Relaxed crystal structures

Zr5Sn2Si (Cmcm), relaxed in r2SCAN:
{"group": "Cmcm", "cell": {"a": 14.391, "b": 8.383, "c": 5.733}, "sites": [["Zr", "4c", 0, 0.2695, 0.25], ["Zr", "8g", 0.1171, 0.8696, 0.25], ["Zr", "8e", 0.3435, 0, 0], ["Si", "4c", 0, 0.6143, 0.25], ["Sn", "8g", 0.3029, 0.6911, 0.25]]}

Y3Zr7Si6 (P-62m), relaxed in r2SCAN:
{"group": "P-62m", "cell": {"a": 8.137, "c": 5.76}, "sites": [["Y", "3f", 0.2468, 0, 0], ["Zr", "3g", 0.7455, 0, 0.5], ["Zr", "4h", "1/3", "2/3", 0.2525], ["Si", "3f", 0.6012, 0, 0], ["Si", "3g", 0.3881, 0, 0.5]]}

Zr10Sn3Si3 (P-62m), relaxed in r2SCAN:
{"group": "P-62m", "cell": {"a": 8.266, "c": 5.691}, "sites": [["Zr", "3f", 0.2478, 0, 0], ["Zr", "3g", 0.7471, 0, 0.5], ["Zr", "4h", "1/3", "2/3", 0.259], ["Sn", "3f", 0.6052, 0, 0], ["Si", "3g", 0.3862, 0, 0.5]]}

Y3Zr7Si6 (Pm), relaxed in r2SCAN:
{"group": "Pm", "cell": {"a": 8.098, "b": 5.744, "c": 8.156, "beta": 119.37}, "sites": [["Y", "1a", 0.241, 0, 0], ["Y", "1b", 0.7568, 0.5, -0.001], ["Y", "1a", -0.0016, 0, 0.2478], ["Zr", "1a", 0.7404, 0, 0.7404], ["Zr", "1b", -0.004, 0.5, 0.7437], ["Zr", "1b", 0.2608, 0.5, 0.2618], ["Zr", "2c", 0.3306, 0.251, 0.668], ["Zr", "2c", 0.6638, 0.251, 0.3349], ["Si", "1a", 0.6022, 0, -0.0074], ["Si", "1a", -0.0074, 0, 0.6062], ["Si", "1a", 0.399, 0, 0.4019], ["Si", "1b", 0.3812, 0.5, -0.001], ["Si", "1b", 0.0027, 0.5, 0.3982], ["Si", "1b", 0.6062, 0.5, 0.605]]}

Zr5Ga2Si (I4/mcm), relaxed in r2SCAN:
{"group": "I4/mcm", "cell": {"a": 10.856, "c": 5.329}, "sites": [["Zr", "4b", 0, 0.5, 0.25], ["Zr", "16k", 0.079, 0.2126, 0], ["Si", "4a", 0, 0, 0.25], ["Ga", "8h", 0.1623, 0.6623, 0]]}

Zr5Ga2Si (I4/mcm), relaxed in r2SCAN:
{"group": "I4/mcm", "cell": {"a": 7.136, "c": 12.564}, "sites": [["Zr", "4c", 0, 0, 0], ["Zr", "16l", 0.169, 0.669, 0.1514], ["Si", "4a", 0, 0, 0.25], ["Ga", "8h", 0.3717, 0.8717, 0]]}
